Relaxed surfaces of TaCr2 (Fd-3m)

Miller indices refer to the conventional cell with roughly a = 6.8 Å. A slab's termination, or an adsorbate's site, needn't be the most stable one. Unless it was free, the lattice is the bulk crystal's, which may come from another functional.

A (111) slab (16 Cr and 8 Ta atoms), relaxed in LDA with the first 8 atoms held:
24
Lattice="4.8081 0 0 -2.4041 4.1639 0 0 0 29.1311" pbc="T T F"
Ta 1.202 2.082 12.848
Cr -1.202 3.47 13.339
Ta 3.606 0.694 13.829
Cr 1.202 0.694 15.302
Cr 0 2.776 15.302
Cr 2.404 2.776 15.302
Ta 3.606 0.694 16.774
Cr 1.202 2.082 17.265
Cr 0.045 1.414 7.529
Cr 2.359 1.414 7.529
Cr 1.202 3.418 7.529
Ta -1.202 3.47 8.844
Cr 3.606 0.694 9.403
Ta 1.202 2.082 9.914
Cr -1.202 2.089 11.366
Cr -2.398 4.161 11.366
Cr -0.006 4.161 11.366
Ta -1.202 3.47 17.765
Cr 0.003 1.39 19.203
Cr 2.401 1.39 19.203
Cr 1.202 3.467 19.203
Ta -1.202 3.47 20.676
Cr 3.606 0.694 21.125
Ta 1.202 2.082 21.506

A (110) slab (20 Cr and 10 Ta atoms), relaxed in LDA with the first 12 atoms held:
30
Lattice="4.8081 0 0 0 6.7997 0 0 0 25.7183" pbc="T T F"
Cr 0 0 11.056
Cr 2.404 0 11.056
Ta 1.202 2.55 11.056
Ta 3.606 4.25 11.056
Cr 3.606 1.7 12.258
Cr 1.202 5.1 12.258
Ta 1.202 0.85 13.46
Cr 0 3.4 13.46
Cr 2.404 3.4 13.46
Ta 3.606 5.95 13.46
Cr 3.606 1.7 14.662
Cr 1.202 5.1 14.662
Cr 3.606 1.642 7.713
Cr 1.202 5.157 7.713
Cr 0 3.4 8.592
Cr 2.404 3.4 8.592
Ta 1.202 0.872 8.699
Ta 3.606 5.928 8.699
Cr 3.606 1.701 9.839
Cr 1.202 5.099 9.839
Cr 0 0 15.861
Cr 2.404 0 15.861
Ta 1.202 2.557 15.861
Ta 3.606 4.243 15.861
Cr 3.606 1.728 17.166
Cr 1.202 5.072 17.166
Ta 1.202 0.84 18.143
Ta 3.606 5.959 18.143
Cr 0 3.4 18.189
Cr 2.404 3.4 18.189

A (100) slab (20 Cr and 10 Ta atoms), relaxed in LDA with the first 15 atoms held:
30
Lattice="4.8081 0 0 0 4.8081 0 0 0 31.0493" pbc="T T F"
Ta 3.606 0 11.7
Cr 0 2.404 12.55
Cr 2.404 2.404 12.55
Ta 1.202 0 13.4
Cr 3.606 1.202 14.25
Cr 3.606 3.606 14.25
Ta 1.202 2.404 15.1
Cr 0 0 15.95
Cr 2.404 0 15.95
Ta 3.606 2.404 16.8
Cr 1.202 1.202 17.65
Cr 1.202 3.606 17.65
Ta 3.606 0 18.5
Cr 0 2.404 19.349
Cr 2.404 2.404 19.349
Cr 3.606 1.494 7.532
Cr 3.606 3.314 7.532
Ta 1.202 2.404 8.334
Cr 0.049 0 9.075
Cr 2.355 0 9.075
Ta 3.606 2.404 10.042
Cr 1.202 1.21 10.84
Cr 1.202 3.598 10.84
Ta 1.202 0 20.199
Cr 3.606 1.199 21.031
Cr 3.606 3.61 21.031
Ta 1.202 2.404 21.896
Cr 0.047 0 22.71
Cr 2.357 0 22.71
Ta 3.606 2.404 23.352

A (311) slab (40 Cr and 20 Ta atoms), relaxed in LDA:
60
Lattice="4.8081 0 0 0 15.9467 0 0 0 25.1509" pbc="T T F"
Cr 3.606 3.33 7.737
Ta 1.202 6.747 8.3
Ta 3.606 14.962 8.372
Cr 3.606 5.294 8.457
Cr 0.266 9.339 8.468
Cr 2.138 9.339 8.468
Cr 2.417 1.465 8.578
Cr 4.795 1.465 8.578
Cr 1.202 13.468 8.611
Ta 1.202 3.934 8.825
Ta 3.606 12.085 8.833
Cr 3.606 7.485 9.354
Cr 1.202 15.695 9.472
Ta 1.202 11.246 10.169
Cr 3.606 9.734 10.336
Ta 3.606 3.249 10.383
Cr 0.004 5.765 10.55
Cr 2.4 5.765 10.55
Cr 0.014 13.83 10.54
Cr 2.39 13.83 10.54
Cr 1.202 1.837 10.663
Ta 1.202 8.284 10.743
Ta 3.606 0.391 10.887
Cr 3.606 11.957 11.473
Cr 1.202 3.984 11.609
Ta 3.606 7.6 12.244
Cr 2.405 10.14 12.441
Cr 4.807 10.14 12.441
Ta 1.202 15.596 12.388
Cr 1.202 6.161 12.575
Cr 3.606 14.135 12.575
Cr 2.405 2.183 12.71
Cr 4.807 2.183 12.71
Ta 1.202 12.674 12.763
Ta 3.606 4.723 12.907
Cr 1.202 8.339 13.542
Cr 3.606 0.366 13.678
Ta 3.606 11.932 14.264
Ta 1.202 4.039 14.408
Cr 1.202 10.485 14.488
Cr 0.004 6.558 14.601
Cr 2.4 6.558 14.601
Cr 0.014 14.439 14.611
Cr 2.39 14.439 14.611
Cr 3.606 2.589 14.815
Ta 3.606 9.073 14.768
Ta 1.202 1.076 14.982
Cr 1.202 12.574 15.679
Cr 3.606 4.837 15.797
Ta 3.606 0.237 16.318
Ta 1.202 8.388 16.326
Cr 1.202 14.802 16.54
Cr 2.417 10.857 16.573
Cr 4.795 10.857 16.573
Cr 0.266 2.983 16.683
Cr 2.138 2.983 16.683
Cr 3.606 7.028 16.694
Ta 3.606 13.307 16.779
Ta 1.202 5.576 16.851
Cr 3.606 8.993 17.414

A (331) slab (56 Cr and 28 Ta atoms), relaxed in LDA:
84
Lattice="4.8081 0 0 0 20.9581 0 0 0 25.8197" pbc="T T F"
Cr 3.606 2.563 7.757
Ta 3.606 6.744 7.822
Ta 1.202 17.241 7.869
Cr 0.052 4.486 8.254
Cr 2.352 4.486 8.254
Cr 2.434 14.88 8.331
Cr 4.778 14.88 8.331
Cr 3.606 9.616 8.446
Cr 1.202 20.182 8.474
Ta 1.202 2.018 8.89
Ta 3.606 12.413 8.933
Cr 1.202 6.258 8.979
Cr 3.606 16.732 8.976
Ta 3.606 0.305 9.264
Ta 1.202 10.757 9.27
Cr 0.035 8.246 9.712
Cr 2.369 8.246 9.712
Cr 1.202 13.535 9.685
Cr 2.445 18.713 9.72
Cr 4.768 18.713 9.72
Cr 3.606 3.04 9.797
Ta 3.606 5.795 10.412
Ta 1.202 16.249 10.417
Cr 1.202 20.699 10.532
Cr 3.606 10.215 10.552
Ta 1.202 4.152 10.799
Ta 3.606 14.605 10.794
Cr 1.202 6.914 11.35
Cr 0.001 1.667 11.399
Cr 2.403 1.667 11.399
Cr 0.008 12.149 11.366
Cr 2.396 12.149 11.366
Cr 3.606 17.373 11.35
Ta 1.202 9.66 11.912
Ta 3.606 20.132 11.897
Cr 3.606 3.583 12.155
Cr 1.202 14.047 12.169
Ta 3.606 8.015 12.294
Ta 1.202 18.481 12.279
Cr 1.202 0.276 12.91
Cr 2.407 5.521 12.918
Cr 4.806 5.521 12.918
Cr 3.606 10.755 12.91
Cr 2.407 15.988 12.902
Cr 4.806 15.988 12.902
Ta 1.202 3.029 13.54
Ta 3.606 13.495 13.526
Cr 1.202 7.463 13.65
Cr 3.606 17.927 13.665
Ta 3.606 1.377 13.923
Ta 1.202 11.85 13.907
Cr 0.001 19.842 14.421
Cr 2.403 19.842 14.421
Cr 3.606 4.137 14.47
Cr 0.008 9.361 14.453
Cr 2.396 9.361 14.453
Cr 1.202 14.596 14.47
Ta 3.606 6.905 15.025
Ta 1.202 17.357 15.021
Cr 1.202 0.811 15.288
Cr 3.606 11.294 15.267
Ta 1.202 5.26 15.403
Ta 3.606 15.715 15.408
Cr 3.606 18.469 16.023
Cr 2.445 2.796 16.1
Cr 4.768 2.796 16.1
Cr 1.202 7.974 16.134
Cr 0.035 13.264 16.108
Cr 2.369 13.264 16.108
Ta 1.202 10.753 16.55
Ta 3.606 0.247 16.555
Cr 3.606 4.777 16.844
Cr 1.202 15.252 16.84
Ta 3.606 9.096 16.886
Ta 1.202 19.492 16.93
Cr 1.202 1.327 17.346
Cr 3.606 11.894 17.373
Cr 2.434 6.63 17.489
Cr 4.778 6.63 17.489
Cr 0.052 17.024 17.566
Cr 2.352 17.024 17.566
Ta 1.202 4.269 17.951
Ta 3.606 14.765 17.997
Cr 3.606 18.946 18.063

A (211) slab (64 Cr and 32 Ta atoms), relaxed in LDA:
96
Lattice="4.8081 0 0 0 23.5549 0 0 0 26.0039" pbc="T T F"
Cr 2.442 2.063 7.692
Cr 4.77 2.063 7.692
Cr 1.202 23.317 8.184
Ta 1.202 4.489 8.335
Ta 1.202 7.426 8.299
Cr 3.606 17.652 8.316
Ta 1.202 19.083 8.263
Cr 3.606 5.95 8.359
Cr 1.202 11.923 8.351
Ta 1.202 16.213 8.35
Cr 0.022 21.565 8.795
Cr 2.382 21.565 8.795
Cr 0.027 9.854 8.883
Cr 2.377 9.854 8.883
Ta 3.606 0.408 9.412
Cr 1.202 1.935 9.422
Cr 1.202 13.627 9.418
Cr 3.606 19.669 9.416
Cr 3.606 7.955 9.494
Ta 3.606 12.239 9.528
Ta 3.606 3.465 9.56
Ta 3.606 15.188 9.582
Cr 2.412 5.931 10.281
Cr 4.801 5.931 10.281
Cr 2.412 17.652 10.273
Cr 4.8 17.652 10.273
Ta 1.202 11.287 10.949
Cr 1.202 15.64 10.927
Ta 1.202 20.098 10.906
Cr 3.606 21.559 10.912
Ta 1.202 23.041 10.874
Cr 1.202 3.915 10.978
Ta 1.202 8.356 10.966
Cr 3.606 9.829 10.987
Cr 2.406 1.943 11.574
Cr 4.806 1.943 11.574
Cr 2.407 13.727 11.616
Cr 4.805 13.727 11.616
Cr 3.606 0.008 12.237
Ta 3.606 4.418 12.316
Cr 1.202 5.913 12.324
Ta 3.606 7.371 12.343
Cr 3.606 11.791 12.299
Ta 3.606 16.181 12.315
Cr 1.202 17.655 12.294
Ta 3.606 19.127 12.285
Cr 0 9.821 13.038
Cr 2.404 9.821 13.038
Cr 0 21.586 12.966
Cr 2.405 21.586 12.966
Ta 1.202 0.48 13.661
Cr 3.606 1.938 13.68
Ta 1.202 3.433 13.688
Ta 1.202 12.279 13.719
Cr 3.606 13.752 13.71
Ta 1.202 15.225 13.689
Cr 1.202 19.615 13.705
Cr 1.202 7.843 13.767
Cr 0.002 5.909 14.43
Cr 2.402 5.909 14.43
Cr 0.003 17.679 14.388
Cr 2.401 17.679 14.388
Cr 3.606 3.937 15.026
Cr 1.202 21.577 15.017
Ta 3.606 23.05 15.038
Ta 3.606 8.365 15.129
Cr 1.202 9.848 15.092
Ta 3.606 11.308 15.098
Cr 3.606 15.767 15.077
Ta 3.606 20.12 15.055
Cr 0.008 1.921 15.723
Cr 2.396 1.921 15.723
Cr 0.008 13.755 15.731
Cr 2.396 13.755 15.731
Ta 1.202 4.386 16.444
Ta 1.202 16.219 16.422
Ta 1.202 19.168 16.476
Cr 1.202 23.452 16.51
Cr 3.606 5.917 16.582
Ta 1.202 7.444 16.592
Cr 1.202 11.737 16.588
Cr 3.606 17.779 16.586
Cr 2.431 21.553 17.121
Cr 4.781 21.553 17.121
Cr 2.426 9.842 17.208
Cr 4.786 9.842 17.208
Cr 1.202 1.902 17.645
Ta 3.606 0.426 17.705
Ta 3.606 3.362 17.669
Ta 3.606 12.324 17.741
Cr 1.202 13.754 17.688
Ta 3.606 15.194 17.654
Cr 3.606 19.484 17.653
Cr 3.606 8.09 17.82
Cr 0.038 5.788 18.312
Cr 2.366 5.788 18.312

A (210) slab (56 Cr and 28 Ta atoms), relaxed in LDA:
84
Lattice="8.3279 0 0 -2.776 12.4145 0 0 0 25.5432" pbc="T T F"
Cr -2.024 11.796 7.599
Cr 2.165 12.07 7.728
Ta 4.156 10.269 7.996
Ta 1.285 3.865 8.056
Cr -1.452 10.131 8.16
Cr 7.062 0.661 8.256
Cr 4.085 3.645 8.455
Cr 1.401 6.724 8.453
Ta 6.948 3.379 8.709
Ta 1.41 9.615 8.737
Cr 0.625 1.491 8.945
Cr 4.863 1.53 8.926
Cr 3.402 7.727 8.952
Cr -0.783 7.837 9.004
Ta 0.016 12.118 9.321
Ta 5.531 5.907 9.407
Cr 0.017 5.659 9.61
Cr 5.478 8.655 9.604
Cr 2.693 2.422 9.703
Cr 2.787 11.792 9.749
Ta 2.767 5.263 10.11
Ta 5.551 11.498 10.17
Cr 4.862 3.409 10.453
Cr -0.717 9.607 10.458
Cr 3.473 9.613 10.545
Cr 0.66 3.426 10.557
Ta 6.936 1.553 10.896
Ta 1.372 7.766 10.883
Cr 4.139 7.445 11.249
Cr 1.382 1.235 11.265
Cr 6.957 4.373 11.26
Cr 1.384 10.563 11.303
Ta 4.168 0.923 11.608
Ta -1.403 7.145 11.598
Cr 0.677 5.291 12.015
Cr 4.875 5.266 12.002
Cr -0.676 11.473 11.991
Cr 3.472 11.494 12.026
Ta 2.782 3.408 12.372
Ta 5.558 9.617 12.371
Cr 2.763 6.199 12.741
Cr 0.013 0.008 12.802
Cr 5.552 3.104 12.772
Cr 0 9.311 12.772
Ta -0.006 2.799 13.171
Ta 2.77 9.005 13.172
Cr 2.099 0.916 13.529
Cr 6.229 0.941 13.541
Cr 4.856 7.128 13.518
Cr 0.676 7.149 13.552
Ta 6.936 5.284 13.935
Ta 1.403 11.477 13.946
Cr -1.384 8.059 14.24
Cr 4.147 1.834 14.283
Cr 1.394 4.972 14.278
Cr 4.189 11.177 14.294
Ta 4.168 4.654 14.647
Ta -1.372 10.856 14.66
Cr 2.116 2.781 14.986
Cr 4.855 9.009 14.998
Cr 6.242 2.799 15.091
Cr 0.717 9.015 15.085
Ta 0.009 0.944 15.433
Ta 2.777 7.124 15.373
Cr 0.083 3.786 15.84
Cr 5.541 6.83 15.794
Cr 2.759 0.549 15.934
Cr 2.849 9.967 15.94
Ta 5.573 0.301 16.136
Ta -0.016 6.504 16.222
Cr 0.783 10.785 16.54
Cr 2.151 4.716 16.599
Cr 6.24 4.678 16.617
Cr 4.926 10.895 16.591
Ta 4.155 2.828 16.834
Ta -1.41 9.007 16.806
Cr 7.019 2.562 17.088
Cr -1.401 11.898 17.091
Cr 4.041 5.547 17.287
Cr 1.452 8.491 17.384
Ta 1.491 2.342 17.487
Ta 4.172 8.352 17.548
Cr 6.163 6.552 17.815
Cr 2.024 6.826 17.944
